Relaxed structures: Sb3Ru on amorphous ZrO2

The learned potential PET-MAD made the oxide and the electrode by melting and quenching. DFT then relaxed the atoms toward forces of 0.1 eV/Å.

A periodic stack of oxide and electrode (O84Ru12Sb36Zr42), relaxed in r2SCAN:
174
Lattice="10.5 0 0 0 10.5 0 0 0 27.5265" pbc="T T T"
Zr 1.133 6.036 0.293
Zr 9.494 9.398 0.589
O 8.133 7.711 0.715
Zr 10.106 2.399 0.791
Zr 6.875 1.146 0.947
O 3.547 0.399 0.998
O 0.57 4.257 1.048
O 0.349 0.445 1.178
O 5.315 2.743 1.152
O 0.312 7.799 1.165
O 5.119 8.161 1.229
O 8.072 2.884 1.377
O 7.777 9.948 1.687
Zr 6.78 4.494 1.757
O 4.899 5.624 1.788
O 2.649 2.586 1.956
O 2.188 6.077 2.148
O 2.659 8.754 2.241
Zr 7.12 8.085 2.341
Zr 2.018 0.21 2.358
Zr 3.937 7.213 2.737
O 7.625 6.018 2.787
O 5.997 0.945 2.928
O 10.48 2.562 2.895
Zr 1.394 4.129 3.049
Zr 4.466 2.459 3.172
Zr 0.904 7.641 3.175
O 0.057 5.739 3.474
O 8.869 8.149 3.47
O 6.04 3.842 3.575
O 0.645 9.673 3.57
O 5.58 7.864 3.881
O 8.652 0.722 3.979
O 3.066 0.921 3.968
O 3.26 4.017 4.013
O 2.607 7.282 4.415
Zr 8.863 6.246 4.486
Zr 9.628 2.4 4.826
Zr 6.718 0.687 4.862
O 8.607 4.281 4.862
Zr 9.661 9.734 5.012
O 0.925 3.605 5.061
O 5.11 2.079 5.17
O 0.075 7.68 5.327
Zr 6.537 3.963 5.54
O 7.668 9.372 5.596
O 7.103 6.298 5.655
O 7.635 2.215 5.818
O 5.229 10.018 5.84
Zr 3.471 0.542 5.906
O 10.344 0.868 5.896
Zr 6.03 8.033 5.888
Zr 2.779 3.881 6.006
O 4.78 4.548 6.345
Zr 2.035 7.6 6.333
O 2.323 9.532 6.452
O 4.29 7.451 6.719
O 2.87 2.136 6.878
O 2.377 5.621 6.995
Sb 4.269 5.867 8.143
Sb 7.647 4.463 8.553
Sb 0.197 7.765 8.905
Sb 7.586 8.146 9.049
Sb 6.634 1.675 9.221
Sb 0.417 4.341 9.51
Sb 9.925 0.913 9.879
Sb 4.147 3.193 9.942
Sb 2.86 7.777 9.991
Ru 9.043 6.051 10.132
Sb 2.516 0.958 10.336
Ru 8.754 3.196 10.531
Sb 6.284 6.096 10.643
Ru 9.398 9.027 10.843
Sb 6.965 10.011 11.573
Sb 2.659 5.588 11.754
Sb 6.509 2.621 12.124
Ru 0.083 4.698 12.059
Ru 8.998 0.994 12.414
Ru 7.775 4.963 12.39
Sb 0.952 2.238 12.466
Sb 9.218 7.066 12.592
Sb 0.498 9.709 12.932
Sb 9.053 3.264 13.855
Sb 3.655 0.365 14.068
Sb 3.62 3.511 14.081
Sb 1.197 6.274 14.107
Sb 6.019 8.55 14.414
Sb 6.537 5.485 14.629
Ru 1.021 3.712 14.745
Sb 8.978 10.397 14.945
Sb 6.333 1.905 15.339
Ru 2.824 1.933 16.11
Ru 5.045 3.989 16.244
Ru 5.004 10.357 16.366
Sb 0.254 1.718 16.525
Ru 7.584 8.742 16.459
Sb 2.407 9.82 16.6
Sb 9.837 7.509 16.747
Sb 9.87 4.489 16.818
Sb 2.52 4.497 16.98
Ru 7.575 5.778 17.029
Sb 5.383 7.297 17.168
Sb 4.28 2.046 18.144
Sb 6.976 3.547 18.111
Sb 6.965 10.493 18.231
Sb 8.111 7.569 18.942
Sb 4.327 9.328 18.895
O 6.597 3.539 20.493
O 4.773 5.995 20.673
O 1.098 7.34 21.011
O 1.579 0.25 21.159
O 3.261 2.311 21.164
O 8.468 5.506 21.194
O 5.375 0.961 21.349
O 1.956 5.002 21.465
Zr 10.458 5.716 21.537
Zr 6.514 6.451 21.497
O 8.19 1.487 21.56
O 10.345 3.594 21.636
Zr 5.103 3.079 21.725
Zr 3.235 6.647 21.849
Zr 0.799 9.129 21.836
Zr 3.494 0.24 21.908
Zr 8.27 3.424 21.875
O 6.692 8.514 22.016
O 3.028 8.744 22.117
Zr 7.01 0.045 22.19
Zr 1.826 3.144 22.306
O 9.331 9.428 22.273
O 6.55 4.683 22.731
O 5.073 6.861 22.981
O 3.705 4.001 23.063
O 10.223 6.036 23.426
O 2.587 1.156 23.523
O 5.99 2.371 23.463
O 5.255 10.228 23.585
O 2.717 6.421 23.794
O 8.729 3.269 23.914
O 0.833 8.854 23.922
Zr 5.679 8.252 24.183
O 7.69 0.235 24.26
O 1.286 3.625 24.267
Zr 9.245 9.294 24.277
O 7.726 7.915 24.468
Zr 6.341 4.15 24.713
O 10.248 0.588 24.871
Zr 3.028 4.607 24.937
Zr 5.421 1.165 25.119
Zr 10.016 4.819 25.061
O 7.929 5.314 25.128
O 3.873 8.695 25.114
Zr 2.104 7.805 25.177
O 4.939 5.487 25.306
Zr 1.723 0.719 25.358
Zr 8.71 1.825 25.359
O 4.372 2.97 25.538
O 1.42 5.838 25.759
O 6.857 2.46 25.964
O 3.692 0.712 26.087
O 5.886 7.716 26.281
O 9.392 8.702 26.266
O 9.743 3.21 26.397
Zr 7.932 6.972 26.367
O 1.831 9.519 26.433
O 9.757 6.002 26.755
O 1.579 2.065 26.858
O 5.892 0.118 26.979
O 3.219 4.588 27.174
O 3.022 7.332 27.17
O 8.746 0.892 27.328
Zr 4.801 6.17 27.299
Zr 4.01 9.363 27.256
Zr 3.462 2.465 27.51
O 6.736 5.419 27.475

A periodic stack of oxide and electrode (O84Ru12Sb36Zr42), relaxed in r2SCAN:
174
Lattice="10.5 0 0 0 10.5 0 0 0 27.7106" pbc="T T T"
Zr 1.975 3.027 0.169
O 5.655 9.56 0.249
Zr 6.945 0.798 0.382
Zr 6.604 5.547 0.425
O 2.795 1.081 0.501
Zr 9.182 3.082 0.607
O 0.46 4.341 0.948
O 2.621 6.203 1.244
O 10.362 6.996 1.326
Zr 8.793 8.544 1.386
O 10.466 1.86 1.538
O 8.405 4.886 1.54
O 7.504 2.496 1.598
Zr 1.758 8.22 1.688
O 5.472 0.938 1.983
O 3.104 3.136 2.012
O 0.108 9.426 2.047
O 5.614 4.824 2.055
O 8.124 10.401 2.229
O 3.185 9.554 2.349
Zr 3.551 1.17 2.505
O 7.651 7.465 2.554
Zr 3.522 5.024 2.712
Zr 10.287 5.431 2.732
Zr 10.085 0.647 3.059
Zr 7.171 3.954 3.151
O 1.613 1.124 3.532
O 2.018 7.588 3.573
O 5.718 9.24 3.618
O 1.504 4.761 3.674
O 4.391 6.583 3.714
Zr 6.72 0.549 3.778
O 5.908 2.63 3.888
O 9.077 4.346 3.963
O 8.563 1.696 4.053
Zr 3.874 8.626 4.198
O 10.047 6.768 4.305
Zr 6.917 7.747 4.432
O 3.99 0.661 4.509
O 3.817 4.075 4.614
O 6.821 5.521 4.662
O 7.934 9.507 4.775
O 10.438 10.36 5.103
Zr 1.902 0.652 5.421
Zr 1.226 7.167 5.498
Zr 1.789 3.964 5.574
O 2.489 9.147 5.6
Zr 4.952 2.439 5.707
Zr 4.779 5.705 5.703
O 5.228 7.727 5.702
O 6.612 1.245 5.828
O 0.43 2.399 5.764
Zr 8.85 5.429 5.764
Zr 8.867 1.904 6.072
O 2.768 5.926 6.109
O 0.343 5.256 6.237
O 8.107 7.311 6.159
O 2.922 2.255 6.327
Zr 9.174 9.19 6.36
O 8.399 3.704 6.665
O 5.385 4.067 6.701
O 0.26 8.133 6.892
O 8.91 0.378 7.365
Sb 4.609 6.821 8.883
Sb 7.33 8.344 9.214
Sb 8.928 5.852 9.334
Sb 1.641 4.49 9.628
Sb 0.233 1.164 9.721
Sb 5.022 4.243 9.959
Sb 1.841 7.976 10.249
Sb 8.447 3.126 10.481
Ru 6.423 6.425 10.828
Sb 8.463 10.385 11.082
Ru 3.402 6.131 11.245
Ru 0.402 6.029 11.275
Sb 2.598 1.399 11.354
Ru 0.424 3.065 11.648
Sb 8.692 7.473 11.896
Sb 6.666 4.263 12.532
Sb 5.133 7.537 12.704
Sb 2.625 4.14 12.792
Sb 9.588 4.63 13.201
Sb 1.77 7.27 13.222
Sb 10.003 1.203 13.298
Sb 5.251 10.392 13.406
Sb 2.288 10.222 13.688
Ru 3.784 5.959 14.305
Sb 7.827 7.951 14.839
Ru 0.369 0.156 15.478
Sb 6.044 5.218 15.698
Ru 6.199 9.769 15.742
Sb 8.269 1.14 15.87
Sb 0.408 8.112 15.851
Sb 4.306 7.908 16.169
Sb 10.144 5.106 16.345
Sb 2.846 4.609 16.39
Sb 4.852 1.347 16.541
Sb 1.986 1.783 16.579
Ru 8.753 9.271 16.904
Ru 6.689 7.404 17.14
Ru 5.108 3.667 17.592
Ru 7.837 4.715 17.654
Sb 2.095 7.67 18.17
Sb 0.203 10.391 18.249
Sb 6.644 9.743 18.403
Sb 9.936 3.165 18.476
Sb 8.969 6.961 18.506
Ru 1.22 5.187 18.614
Sb 7.01 2.521 18.882
Sb 5.695 5.821 18.972
Sb 3.04 3.321 19.122
O 0.627 5.064 20.664
O 7.603 8.561 20.698
O 4.097 9.591 20.701
O 1.102 8.242 21.245
O 5.455 3 21.429
Zr 2.04 6.362 21.36
Zr 9.433 8.341 21.439
O 8.563 3.24 21.505
Zr 5.87 9.127 21.572
O 9.437 10.291 21.731
O 8.802 6.278 22.083
Zr 2.668 9.531 22.08
Zr 9.881 4.525 22.2
Zr 3.755 2.883 22.383
O 2.958 4.752 22.372
O 3.353 7.495 22.397
O 2.587 1.183 22.502
O 6.681 0.191 22.59
O 6.109 7.457 22.73
Zr 6.974 3.064 22.789
O 0.875 6.193 23.158
O 4.443 9.533 23.277
O 9.257 8.486 23.501
Zr 8.623 10.489 23.527
O 0.503 3.525 23.743
O 6.113 4.603 23.833
O 5.198 2.218 23.877
O 8.547 4.276 23.868
Zr 7.714 6.205 23.866
O 1.461 9.639 23.859
Zr 4.577 7.493 24.143
O 7.781 1.84 24.232
O 10.161 0.961 24.446
O 3.006 3.113 24.416
Zr 2.014 4.93 24.369
Zr 1.709 1.27 24.485
Zr 5.523 0.296 24.557
Zr 0.564 7.929 24.632
O 2.548 7.32 25.015
O 7.202 9.726 25.001
O 4.036 5.516 25.112
O 9.348 6.496 25.102
Zr 9.384 2.78 25.189
O 6.41 6.96 25.178
O 3.276 0.522 25.445
Zr 4.964 3.682 25.494
O 4.809 8.929 25.656
O 0.937 2.376 26.232
O 1.365 5.421 26.27
O 5.561 1.207 26.509
O 9.27 4.269 26.593
O 0.267 8.016 26.552
Zr 6.687 8.432 26.577
O 6.39 4.172 26.779
O 8.483 1.811 26.917
Zr 3.205 6.454 26.948
Zr 10.021 6.129 27.024
O 3.519 4.008 27.074
Zr 3.857 10.146 27.205
O 5.164 6.778 27.515
O 8.121 9.626 27.518
O 8.011 7.027 27.574
O 2.785 8.435 27.591

A periodic stack of oxide and electrode (O84Ru12Sb36Zr42), relaxed in r2SCAN:
174
Lattice="10.5 0 0 0 10.5 0 0 0 27.8459" pbc="T T T"
Zr 7.712 9.863 0.09
Zr 4.046 4.457 0.153
O 5.848 5.638 0.204
O 9.486 3.765 0.328
Zr 7.616 2.508 0.367
O 1.816 8.581 0.468
O 0.937 1.204 0.841
O 9.781 9.275 0.882
O 2.989 5.966 0.989
O 8.74 1.003 1.121
O 3.423 0.225 1.245
O 6.208 0.652 1.173
O 8.159 6.291 1.331
Zr 6.153 7.163 1.521
O 1.34 3.726 1.696
O 0.332 6.252 1.696
O 4.739 8.582 1.761
Zr 2.641 2.021 2.131
O 7.466 3.495 2.146
O 7.407 8.818 2.052
O 4.073 3.828 2.232
Zr 2.6 9.057 2.263
Zr 9.758 4.277 2.389
Zr 10.156 0.465 2.485
Zr 9.356 7.609 2.482
Zr 2.374 5.214 2.966
Zr 5.626 10.113 3.034
O 1.773 0.402 3.104
Zr 5.852 2.873 3.21
O 0.421 8.894 3.155
O 4.381 1.373 3.258
O 10.085 2.447 3.265
O 2.583 7.251 3.289
O 6.044 6.552 3.376
O 8.873 5.654 3.547
O 6.814 1.2 3.823
O 3.862 9.457 4.032
O 0.632 4.801 4.08
O 9.232 0.039 4.204
O 2.408 2.749 4.175
O 8.924 7.824 4.569
O 3.225 5.366 4.841
O 6.488 9.329 4.821
O 5.834 3.815 4.897
Zr 2.841 0.605 5.004
Zr 6.603 7.283 5.092
Zr 2.968 7.509 5.24
Zr 0.577 2.936 5.304
Zr 9.695 5.901 5.355
Zr 0.015 9.236 5.37
Zr 7.754 0.305 5.53
O 0.839 0.956 5.61
O 0.763 7.172 5.724
O 2.104 9.297 5.809
O 4.824 7.34 5.939
O 9.397 3.963 5.999
Zr 3.739 3.692 6.067
O 3.982 1.687 6.152
O 7.667 5.932 6.204
O 7.442 1.97 6.54
Zr 7.027 3.899 6.565
O 9.045 9.691 6.625
O 1.854 3.65 6.672
O 5.236 4.131 7.363
Sb 4.749 8.739 8.643
Sb 1.48 8.847 9.193
Sb 3.675 0.814 9.417
Sb 10.457 5.009 9.491
Sb 9.206 0.555 9.61
Sb 7.604 2.958 9.804
Sb 3.562 6.387 10.186
Ru 1.238 0.671 10.53
Sb 1.934 3.179 10.468
Sb 9.13 7.812 10.482
Sb 6.83 5.673 10.975
Ru 3.36 9.082 11.006
Ru 9.867 2.735 11.113
Ru 1.121 6.953 11.081
Sb 5.988 9.485 11.237
Sb 4.997 2.316 11.661
Ru 9.311 5.46 11.79
Ru 7.394 1.249 11.872
Ru 5.193 7.182 12.163
Sb 9.89 0.303 12.489
Sb 2.8 0.545 12.651
Sb 1.101 4.731 12.8
Sb 8.194 3.504 13.131
Sb 2.769 7.615 13.101
Sb 9.756 7.632 13.277
Sb 5.368 4.969 13.708
Sb 6.702 7.724 14.224
Sb 6.848 0.482 14.541
Sb 3.523 2.585 14.985
Sb 0.044 1.11 15.329
Sb 3.133 5.798 15.667
Sb 3.548 9.858 15.723
Sb 8.627 3.217 16.153
Ru 5.854 6.115 16.169
Ru 6.141 9.091 16.38
Ru 5.272 1.329 16.454
Sb 9.908 8.989 16.539
Ru 8.209 0.639 16.751
Ru 2.168 1.411 16.949
Sb 1.087 3.873 16.898
Sb 5.217 3.902 17.372
Sb 7.835 7.011 17.513
Sb 4.367 7.607 17.715
Sb 0.094 0.488 18.45
Sb 3.918 0.37 18.56
Sb 6.864 1.93 18.66
Sb 7.252 9.539 18.765
Sb 2.845 3.18 18.994
O 1.686 6.662 20.744
O 4.234 4.824 21.161
O 4.417 8.166 21.259
O 2.365 10.293 21.316
O 4.876 1.648 21.4
O 9.925 8.78 21.547
O 7.102 3.882 21.596
Zr 4.362 10.181 21.602
Zr 3.417 6.569 21.735
O 0.599 1.996 21.987
O 9.811 5.162 22.094
Zr 0.628 10.482 22.13
Zr 5.173 3.426 22.159
Zr 0.397 6.977 22.157
O 6.284 9.801 22.582
O 7.064 6.843 22.69
Zr 8.096 8.87 22.692
Zr 7.954 4.888 22.937
Zr 0.41 3.621 23.016
O 1.955 7.952 23.105
O 1.65 5.305 23.164
O 9.105 0.053 23.411
O 3.91 10.47 23.632
O 4.171 6.072 23.652
O 9.489 7.527 23.729
O 3.946 3.06 23.835
O 1.375 0.045 23.987
O 9.167 3.264 23.981
O 6.236 4.446 23.971
O 6.833 1.594 24.264
Zr 5.944 6.849 24.364
O 7.304 8.742 24.629
Zr 2.76 1.418 24.655
O 1.554 3.139 24.718
Zr 5.746 10.213 24.667
Zr 2.825 4.953 24.841
O 4.653 8.38 24.849
Zr 2.555 8.68 24.868
Zr 8.81 1.338 24.952
O 7.645 6.211 25.33
Zr 5.882 3.075 25.476
O 4.624 1.387 25.637
Zr 9.1 7.914 25.65
O 2.591 6.817 25.797
O 4.479 4.54 25.997
O 0.706 8.434 25.998
O 9.17 9.918 26.249
O 2.567 10.459 26.244
O 0.035 1.587 26.265
O 7.52 3.791 26.503
O 7.566 1.207 26.623
O 9.909 6.33 26.799
O 5.796 9.858 26.78
O 1.854 4.694 26.857
Zr 0.56 10.144 27.201
Zr 8.005 5.628 27.29
O 7.651 7.889 27.284
Zr 0.87 3.005 27.513
Zr 4.632 0.779 27.635
Zr 1.337 6.712 27.566
O 5.53 2.757 27.72
O 2.991 2.55 27.834

A periodic stack of oxide and electrode (O84Ru12Sb36Zr42), relaxed in r2SCAN:
174
Lattice="10.5 0 0 0 10.5 0 0 0 27.4439" pbc="T T T"
O 6.512 3.663 0.11
Zr 7.735 8.493 0.074
Zr 4.021 9.234 0.095
O 9.099 2.892 0.244
Zr 8.19 5.057 0.156
O 2.688 5.662 0.164
O 8.535 10.348 0.22
Zr 7.3 1.674 0.367
Zr 4.739 5.574 0.537
O 0.433 1.122 0.993
O 8.939 7.052 1.122
O 1.067 3.59 1.279
O 4.377 7.537 1.294
O 0.429 8.911 1.351
O 3.164 10.174 1.608
O 5.739 1.223 1.704
O 3.956 4.028 1.798
O 6.682 8.829 1.931
O 0.955 6.446 2.007
O 8.565 4.434 2.136
O 6.135 5.845 2.137
O 8.152 1.579 2.305
Zr 9.825 2.744 2.26
Zr 2.069 4.816 2.456
Zr 1.434 10.498 2.507
Zr 4.479 2.255 2.883
Zr 5.454 7.525 3.045
Zr 10.025 7.679 3.017
Zr 7.156 10.489 3.19
O 8.956 9.44 3.353
O 2.687 1.485 3.475
O 0.107 1.341 3.608
Zr 7.3 4.908 3.617
O 0.38 3.964 3.677
O 3.547 6.725 3.72
O 5.763 3.524 3.908
O 0.982 9.124 3.997
O 8.542 6.555 4.055
O 5.506 0.983 4.331
O 2.987 3.94 4.304
O 6.294 8.9 4.447
O 0.579 6.641 4.704
O 6.029 6.23 4.781
Zr 1.36 2.507 4.934
O 8.023 0.837 5
O 8.243 3.778 5.019
Zr 2.388 7.618 5.111
Zr 9.814 10.384 5.141
Zr 4.362 5.047 5.371
Zr 9.926 5.09 5.504
Zr 6.544 2.348 5.637
O 3.472 9.212 5.616
O 0.738 0.974 6.037
Zr 7.645 7.496 5.955
Zr 5.298 9.837 6.038
O 9.113 8.795 6.072
O 0.692 3.849 6.281
O 3.152 6.274 6.333
O 5.366 3.796 6.472
O 8.684 6.022 6.744
O 5.852 1.024 6.926
O 6.225 8.405 7.029
Sb 0.973 9.55 8.766
Sb 8.726 1.66 9.269
Sb 1.049 2.332 9.556
Sb 8.142 9.254 9.628
Sb 10.404 6.878 9.677
Sb 4.696 1.914 9.859
Sb 2.817 6.238 9.859
Sb 6.513 6.478 10.069
Ru 2.66 0.383 10.166
Sb 4.132 8.796 10.373
Sb 8.654 4.518 10.821
Ru 10.285 0.045 10.953
Ru 1.616 8.344 11.237
Sb 4.944 4.547 11.522
Ru 6.367 8.548 11.775
Sb 6.241 0.716 11.912
Sb 1.108 3.846 12.066
Ru 10.306 6.293 12.256
Sb 8.996 8.578 12.381
Ru 2.749 5.781 12.486
Sb 1.868 0.227 12.6
Sb 8.948 1.464 12.663
Ru 7.354 5.926 12.702
Ru 9.313 3.911 13.307
Sb 4.987 6.967 13.559
Sb 1.573 7.631 13.794
Sb 5.069 9.835 14.088
Sb 6.75 3.703 14.173
Ru 7.339 8.319 14.516
Sb 3.11 4.126 14.607
Sb 9.043 6.263 14.751
Sb 8.314 0.185 15.187
Sb 0.39 3.223 15.303
Ru 6.42 5.889 15.5
Sb 1.026 10.278 15.86
Ru 8.639 4.111 16.213
Sb 3.866 0.371 16.792
Ru 9.873 1.452 17.014
Sb 4.141 5.451 17.019
Sb 6.888 8.369 17.178
Sb 7.328 2.1 17.33
Sb 10.365 5.381 17.898
Sb 0.806 8.151 17.88
Sb 7.27 5.462 18.014
Sb 3.948 8.341 18.097
Sb 3.899 2.792 18.365
Sb 0.944 2.693 18.6
Sb 9.063 9.892 18.572
O 7.8 1.915 20.847
O 0.92 2.532 20.761
O 0.957 9.635 20.884
O 8.175 5.412 21.091
O 5.728 7.071 21.138
O 3.379 0.883 21.214
O 0.625 5.993 21.345
O 6.113 9.946 21.284
Zr 7.965 0.021 21.47
O 5.549 4.024 21.603
Zr 7.557 3.614 21.746
O 3.027 4.486 21.697
Zr 1.113 7.885 21.758
Zr 1.3 0.781 21.911
O 3.12 7.886 21.937
Zr 7.534 6.927 22.021
Zr 4.066 2.68 22.14
Zr 0.999 4.199 22.062
Zr 4.487 5.947 22.145
O 8.773 8.592 22.076
Zr 4.308 9.761 22.09
O 9.819 0.832 22.546
O 9.445 3.767 22.889
O 2.159 2.325 23.134
O 4.781 0.948 23.396
O 6.221 5.992 23.41
O 2.453 10.176 23.438
O 7.113 2.827 23.576
O 7.608 10.471 23.589
O 0.662 8.319 23.661
O 8.815 6.691 23.844
O 5.032 8.781 23.882
O 1.173 4.815 23.989
O 3.708 6.48 23.995
O 4.292 3.499 24.05
Zr 8.883 1.727 24.16
Zr 9.14 8.807 24.219
Zr 9.668 5.033 24.637
Zr 2.693 8.438 24.716
Zr 3.104 1.537 24.915
Zr 5.921 10.472 25.003
Zr 5.752 7.036 25.116
O 9.721 0.035 25.151
O 10.068 2.934 25.237
Zr 6.046 3.397 25.284
O 7.269 8.534 25.31
Zr 2.793 5.178 25.356
O 7.845 4.62 25.543
O 1.569 6.761 25.551
O 3.755 10.131 25.635
O 7.391 1.556 25.734
O 4.952 1.777 25.912
O 2.429 3.291 26.026
O 4.895 5.098 25.962
O 1.44 0.99 26.085
O 4.151 7.628 26.171
O 9.706 8.239 26.357
O 10.115 5.332 26.718
O 1.861 8.863 26.723
Zr 0.688 2.706 26.884
O 5.927 9.814 27.017
Zr 0.108 10.096 26.967
O 6.682 6.61 27.057
Zr 0.736 7.063 27.43

A periodic stack of oxide and electrode (O84Ru12Sb36Zr42), relaxed in r2SCAN:
174
Lattice="10.5 0 0 0 10.5 0 0 0 27.4965" pbc="T T T"
Zr 2.233 2.83 0.243
Zr 9.803 10.338 0.265
Zr 7.33 3.311 0.489
Zr 9.799 5.622 0.625
O 0.708 1.471 0.909
O 5.706 10.027 0.945
O 3.387 1.35 1.089
O 0.994 6.661 1.156
O 3.016 9.134 1.155
O 3.663 6.61 1.288
O 0.829 4.065 1.353
O 8.587 1.513 1.47
O 5.963 2.106 1.522
O 3.438 4.035 1.498
O 5.943 4.717 1.541
O 8.246 9.316 1.461
O 6.188 7.467 1.554
O 8.569 4.312 1.939
Zr 2.022 0.265 2.161
O 9.036 6.791 2.191
O 0.29 9.65 2.168
Zr 6.975 0.33 2.35
Zr 10.034 2.676 2.4
Zr 4.412 8.265 2.439
Zr 2.228 5.463 2.479
Zr 7.148 6.084 2.724
Zr 5.118 3.334 2.989
Zr 9.322 8.583 3.175
O 1.076 1.673 3.426
O 5.719 9.518 3.531
O 2.81 7.281 3.557
O 3.142 9.915 3.659
O 0.738 5.018 3.832
O 5.372 6.938 3.83
O 6.212 1.585 3.979
O 3.773 2.128 4.013
O 3.585 4.703 4.035
O 8.304 10.19 3.958
O 6.497 4.501 4.085
O 7.848 7.471 4.224
O 9.25 2.327 4.273
O 0.165 7.809 4.684
Zr 4.611 0.407 4.938
Zr 2.122 8.609 5.085
Zr 6.386 8.374 5.226
Zr 0.409 1.576 5.439
Zr 4.133 6.282 5.356
Zr 7.798 1.269 5.519
Zr 0.238 5.915 5.461
O 4.173 8.594 5.626
Zr 3.338 3.162 5.745
O 1.426 10.354 5.661
O 8.89 5.296 5.856
O 2.194 6.66 6.047
O 6.379 10.279 6.008
O 1.384 3.216 6.112
Zr 6.993 4.744 6.1
O 6.045 6.694 6.308
O 4.654 4.545 6.351
O 3.977 1.465 6.476
O 7.072 2.847 6.47
O 9.416 0.947 6.559
Sb 10.434 6.553 8.693
Sb 7.548 4.809 9.311
Sb 3.965 5.134 9.317
Sb 5.146 7.832 9.407
Sb 8.326 8.268 9.848
Sb 10.453 0.171 9.94
Sb 1.069 4.224 9.854
Sb 1.668 8.357 10.027
Sb 5.683 3.064 10.422
Ru 5.706 5.824 11.28
Sb 4.031 0.108 11.732
Sb 8.075 5.101 12.254
Ru 8.065 7.721 12.429
Sb 5.498 8.19 12.357
Sb 8.454 10.401 12.416
Sb 0.231 7.427 12.483
Sb 1.122 0.364 12.698
Sb 1.039 4.515 12.7
Sb 4.049 4.455 12.788
Sb 5.917 1.719 13.198
Ru 10.063 9.251 14.21
Sb 4.326 7.48 15.042
Sb 7.589 4.058 15.094
Sb 7.974 7.562 15.09
Sb 4.027 0.188 15.497
Sb 0.561 1.932 15.512
Sb 8.167 0.1 15.771
Sb 4.396 4.094 15.768
Ru 6.124 1.772 15.874
Sb 1.369 8.498 15.959
Sb 0.76 4.925 16.302
Ru 6.064 9.099 16.252
Ru 6.108 6.048 16.371
Ru 8.855 2.639 16.942
Ru 8.799 5.699 16.892
Ru 2.935 6.3 16.945
Ru 10.36 10.351 17.106
Ru 3.494 9.015 17.575
Ru 0.962 2.519 17.993
Sb 6.574 3.808 17.985
Sb 5.576 0.322 18.2
Sb 9.279 8.037 18.211
Sb 5.596 7.619 18.422
Sb 3.029 4.065 18.488
Sb 2.101 0.34 18.666
Sb 9.767 4.318 18.858
Sb 1.79 7.454 18.957
Sb 9.355 1.157 19.084
O 1.995 0.139 20.813
O 2.576 7.146 20.9
O 10.139 6.538 21.194
O 4.78 9.77 21.283
Zr 6.78 9.066 21.417
O 6.882 0.753 21.467
O 4.713 4.899 21.477
O 1.62 4.09 21.55
O 6.669 7.142 21.617
Zr 1.507 1.927 21.724
O 8.14 4.183 21.67
O 10.066 2.459 21.862
Zr 3.03 8.917 21.937
Zr 10.15 4.762 22.101
Zr 8.076 2.145 22.215
Zr 6.488 5.275 22.192
Zr 3.017 5.527 22.223
O 8.607 9.1 22.373
O 3.426 2.031 22.489
Zr 5.098 0.863 22.72
Zr 10.157 7.792 22.742
O 6.212 2.805 22.912
O 1.282 9.056 22.978
O 3.929 7.334 23.098
O 1.182 6.232 23.312
O 6.252 9.598 23.428
O 8.957 6.224 23.533
O 3.678 9.961 23.645
O 1.292 1.319 23.757
O 8.475 1.211 23.989
O 0.078 3.943 23.971
O 3.051 4.375 24.04
O 6.172 5.353 24.151
Zr 8.151 9.692 24.498
Zr 2.904 2.347 24.597
O 9.951 8.833 24.637
O 4.867 1.626 24.705
O 8.093 3.728 24.691
Zr 4.744 8.355 24.712
Zr 6.122 3.316 24.946
Zr 1.347 5.226 25.049
Zr 1.31 9.927 24.993
O 7.086 7.856 25.133
Zr 9.757 2.617 25.275
Zr 7.993 5.939 25.292
O 2.705 8.416 25.507
O 1.349 3.232 25.93
O 10.301 0.762 25.956
O 5.391 9.766 26.038
O 2.764 0.904 26.103
O 10.206 5.83 26.098
O 6.644 1.998 26.508
O 4.077 3.279 26.521
O 4.998 7.163 26.526
O 8.157 9.838 26.542
O 6.473 4.653 26.575
O 2.647 5.733 26.583
Zr 4.845 0.946 26.985
O 0.742 9.111 27.008
O 9.18 3.519 27.06
O 8.11 6.666 27.254
Zr 6.784 8.428 27.29
Zr 4.574 5.314 27.386
Zr 2.28 7.728 27.405
